Relaxed structures: Fd-3m C(111) on I41/amd HfSiO4(101)

11 cells of C(111) on 2 of HfSiO4(101), with [2-31] along [010]; the film is strained by +0.8% and −4.4% in the plane and +0.2% along its normal. The learned potential PET-MAD placed the film on the substrate, for up to three pairs of terminations. DFT then relaxed up to 6 Å on each side of the interface, with the rest of the substrate held and the rest of the film rigid, and the same atoms of each slab alone.

The strained slab of Fd-3m C(111) alone (C154H11), relaxed in r2SCAN+rVV10:
165
Lattice="-3.8999 5.2712 0 -7.1246 -5.2712 0 0 0 28" pbc="T T F"
C -6.085 -0.417 6.822
C -6.662 0.841 6.795
C -4.322 1.802 6.754
C -5.811 1.992 6.764
C -3.473 2.951 6.784
C -4.058 4.209 6.811
C -7.093 -3.953 6.882
C -6.276 -2.8 6.879
C -6.896 -1.564 6.873
C -10.371 0.084 6.865
C -3.782 0.569 7.015
C -6.362 3.23 6.998
C -1.563 -0.939 7.416
C -4.688 -0.53 7.441
C -4.9 -2.955 7.566
C -3.856 -1.859 7.576
C -8.248 -1.394 7.575
C -9.025 -0.083 7.568
C -2.394 0.371 7.579
C -7.993 1.015 7.565
C -1.35 1.473 7.574
C -2.153 2.775 7.567
C -7.882 -3.847 9.107
C -5.465 -2.898 9.087
C -3.313 -1.934 9.137
C -7.652 -1.447 9.105
C -5.214 -0.464 9.055
C -9.597 -0.029 9.089
C -2.912 0.428 9.145
C -7.428 0.951 9.108
C -2.701 2.839 9.093
C -4.895 4.285 9.067
C -5.055 1.905 9.2
C -6.367 -4.013 9.525
C -6.123 -1.604 9.506
C -5.909 0.789 9.52
C -3.377 4.12 9.515
C -3.593 1.728 9.557
C -5.701 3.162 9.582
C -8.431 -2.579 9.684
C -3.826 -0.649 9.654
C -8.205 -0.184 9.684
C -1.524 0.286 9.677
C -7.986 2.213 9.69
C -6.373 -4.019 11.169
C -8.439 -2.581 11.169
C -6.141 -1.623 11.169
C -3.843 -0.665 11.169
C -8.207 -0.185 11.169
C -1.546 0.294 11.169
C -5.909 0.773 11.169
C -3.612 1.731 11.169
C -7.975 2.211 11.169
C -5.677 3.169 11.169
C -3.38 4.127 11.169
C -7.219 -5.138 11.685
C -6.987 -2.742 11.685
C -4.689 -1.784 11.685
C -9.053 -1.305 11.685
C -2.392 -0.826 11.685
C -6.755 -0.346 11.685
C -4.457 0.612 11.685
C -8.821 1.091 11.685
C -2.16 1.57 11.685
C -6.523 2.05 11.685
C -4.226 3.008 11.685
C -7.216 -5.137 13.228
C -6.984 -2.741 13.228
C -4.686 -1.783 13.228
C -9.05 -1.304 13.228
C -2.389 -0.824 13.228
C -6.752 -0.345 13.228
C -4.455 0.613 13.228
C -8.818 1.092 13.228
C -2.157 1.572 13.228
C -6.521 2.051 13.228
C -4.223 3.009 13.228
C -7.83 -3.861 13.745
C -5.532 -2.902 13.745
C -3.235 -1.944 13.745
C -7.598 -1.465 13.745
C -5.301 -0.506 13.745
C -9.664 -0.027 13.745
C -3.003 0.452 13.745
C -7.366 0.931 13.745
C -5.069 1.89 13.745
C -2.771 2.848 13.745
C -4.837 4.286 13.745
C -7.827 -3.859 15.287
C -5.53 -2.901 15.287
C -3.232 -1.942 15.287
C -7.596 -1.463 15.287
C -5.298 -0.505 15.287
C -9.661 -0.026 15.287
C -3 0.453 15.287
C -7.364 0.933 15.287
C -5.066 1.891 15.287
C -2.768 2.849 15.287
C -4.834 4.287 15.287
C -6.376 -4.02 15.804
C -8.441 -2.583 15.804
C -6.144 -1.624 15.804
C -3.846 -0.666 15.804
C -8.21 -0.187 15.804
C -1.548 0.292 15.804
C -5.912 0.772 15.804
C -3.614 1.73 15.804
C -7.978 2.209 15.804
C -5.68 3.168 15.804
C -3.383 4.126 15.804
C -6.382 -4.022 17.342
C -8.448 -2.585 17.342
C -6.15 -1.626 17.342
C -3.853 -0.668 17.342
C -8.216 -0.189 17.342
C -1.555 0.29 17.342
C -5.918 0.77 17.342
C -3.621 1.728 17.342
C -7.984 2.207 17.342
C -5.687 3.166 17.342
C -3.389 4.124 17.342
C -6.999 -2.747 17.857
C -4.701 -1.788 17.857
C -9.065 -1.309 17.857
C -2.403 -0.83 17.857
C -6.767 -0.351 17.857
C -0.106 0.129 17.857
C -4.469 0.608 17.857
C -8.833 1.087 17.857
C -2.172 1.566 17.857
C -6.535 2.045 17.857
C -4.238 3.004 17.857
C -7.004 -2.748 19.401
C -4.706 -1.79 19.401
C -9.07 -1.311 19.401
C -2.409 -0.832 19.401
C -6.772 -0.352 19.401
C -0.111 0.127 19.401
C -4.474 0.606 19.401
C -8.838 1.085 19.401
C -2.177 1.565 19.401
C -6.54 2.044 19.401
C -4.243 3.002 19.401
C -7.856 -3.869 19.888
C -5.558 -2.91 19.888
C -3.26 -1.952 19.888
C -7.624 -1.473 19.888
C -5.326 -0.514 19.888
C -9.69 -0.035 19.888
C -3.029 0.444 19.888
C -7.392 0.923 19.888
C -5.094 1.882 19.888
C -2.797 2.84 19.888
C -4.863 4.278 19.888
H -7.861 -3.871 20.988
H -5.563 -2.913 20.988
H -3.266 -1.954 20.988
H -7.629 -1.475 20.988
H -5.332 -0.517 20.988
H -9.695 -0.037 20.988
H -3.034 0.442 20.988
H -7.397 0.921 20.988
H -5.1 1.879 20.988
H -2.802 2.838 20.988
H -4.868 4.275 20.988
